Relaxed surfaces of NdTeKSe (R3m)

Miller indices refer to the conventional cell with roughly a = 4.5 Å, c = 23.5 Å. A slab's termination, or an adsorbate's site, needn't be the most stable one. Unless it was free, the lattice is the bulk crystal's, which may come from another functional.

A (10-14) slab (5 K, 5 Nd, 5 Se and 5 Te atoms), relaxed in r2SCAN+rVV10 with the first 4 atoms held:
20
Lattice="4.4429 0 0 0 9.3819 0 0 0 28.7363" pbc="T T F"
Te 0 9.23 14.223
Nd 2.221 2.103 14.282
K 2.221 6.591 14.415
Se 0 4.094 14.513
Te 0 5.044 7.573
K 2.221 2.35 7.795
Nd 2.221 7.162 8.073
Se 0 9.191 8.109
Nd 0 0.045 11.054
K 0 4.465 11.099
Te 2.221 7.124 11.097
Se 2.221 2.001 11.273
Te 2.221 1.932 17.456
Nd 0 4.155 17.53
Se 2.221 6.181 17.637
K 0 8.701 17.605
Nd 2.221 6.421 20.487
Te 0 4.14 20.725
Se 0 8.257 20.846
K 2.221 1.408 20.957

A (11-20) slab (7 K, 7 Nd, 7 Se and 7 Te atoms), relaxed in r2SCAN+rVV10:
28
Lattice="7.6953 0 0 2.5651 7.8551 0 0 0 28.8886" pbc="T T F"
Te 7.82 6.175 7.518
K 5.046 3.671 7.606
Se 2.397 1.509 7.872
Nd 2.605 7.834 8.143
Nd 6.428 7.839 9.838
K 8.919 3.752 9.885
Se 6.405 1.58 10.049
Te 3.908 5.901 10.04
Se 2.576 1.5 12.211
Te 7.703 6.005 12.198
K 5.14 3.643 12.262
Nd 2.589 7.845 12.281
Se 6.436 1.527 14.444
K 1.292 3.676 14.444
Te 3.862 5.965 14.444
Nd 6.418 7.839 14.444
K 5.14 3.643 16.627
Nd 2.589 7.845 16.607
Se 2.576 1.5 16.678
Te 7.703 6.005 16.691
Se 6.405 1.58 18.84
Te 3.908 5.901 18.848
K 8.919 3.752 19.004
Nd 6.428 7.839 19.05
Nd 2.605 7.834 20.746
Se 2.397 1.509 21.017
K 5.046 3.671 21.282
Te 7.82 6.175 21.371

A (10-17) slab (12 K, 12 Nd, 12 Se and 12 Te atoms), relaxed in r2SCAN+rVV10 with the first 20 atoms held:
48
Lattice="8.8857 0 0 -2.2214 11.9291 0 0 0 30.7615" pbc="T T F"
K 2.221 1.46 12.847
K 6.664 1.46 12.847
Se 2.221 11.012 13.617
Se 6.664 11.012 13.617
Nd 0 9.033 13.931
Nd 4.443 9.033 13.931
Te 2.221 6.845 14.484
Te 6.664 6.845 14.484
K 0 4.356 15.381
K 4.443 4.356 15.381
Se 2.221 1.979 16.15
Se 6.664 1.979 16.15
Nd 0 -0.001 16.464
Nd 4.443 -0.001 16.464
Te 0 9.741 17.017
Te 4.443 9.741 17.017
K 2.221 7.252 17.914
K 6.664 7.252 17.914
Se 0 4.874 18.684
Se 4.443 4.874 18.684
K -0.001 7.262 7.813
Se 2.185 5.111 8.636
Se 6.7 5.109 8.636
Nd 4.44 3.226 9.109
Te 2.243 0.992 9.205
Te 6.642 1.02 9.221
Nd 0.003 3.162 9.183
K 2.256 10.555 10.303
K 6.629 10.566 10.298
Se -0.001 8.156 11.013
Se 4.443 8.156 11.094
Nd 2.243 6.199 11.37
Nd 6.642 6.199 11.369
Te 4.442 3.988 12.036
Te 0.001 4.006 12.079
Nd 2.205 2.865 19.084
Nd 6.681 2.865 19.086
Te 0 0.698 19.584
Te 4.442 0.679 19.619
K -0.038 10.072 20.464
K 4.48 10.07 20.46
Se 6.662 7.74 21.181
Se 2.223 7.763 21.193
Nd 0.003 5.878 21.343
Nd 4.44 5.859 21.341
Te 2.189 3.756 22.146
Te 6.697 3.758 22.146
K 4.445 1.502 22.968

A (0001) slab (4 K, 4 Nd, 4 Se and 4 Te atoms), relaxed in r2SCAN+rVV10 with the first 6 atoms held:
16
Lattice="4.4429 0 0 0 7.6953 0 0 0 31.2701" pbc="T T F"
Se 0 0 13.491
Se 2.221 3.848 13.491
K 0 2.565 15.635
K 2.221 6.413 15.635
Te 2.221 1.283 17.949
Te 0 5.13 17.949
K 0 0.014 8.147
Te 0 2.621 10.084
Te 2.221 6.359 10.094
Nd 2.221 1.301 11.921
Nd 0 5.118 11.974
Nd 2.221 3.881 19.819
Nd 0 7.668 19.783
Se 2.221 6.42 21.328
Se 0 2.554 21.366
K 2.221 1.261 23.129
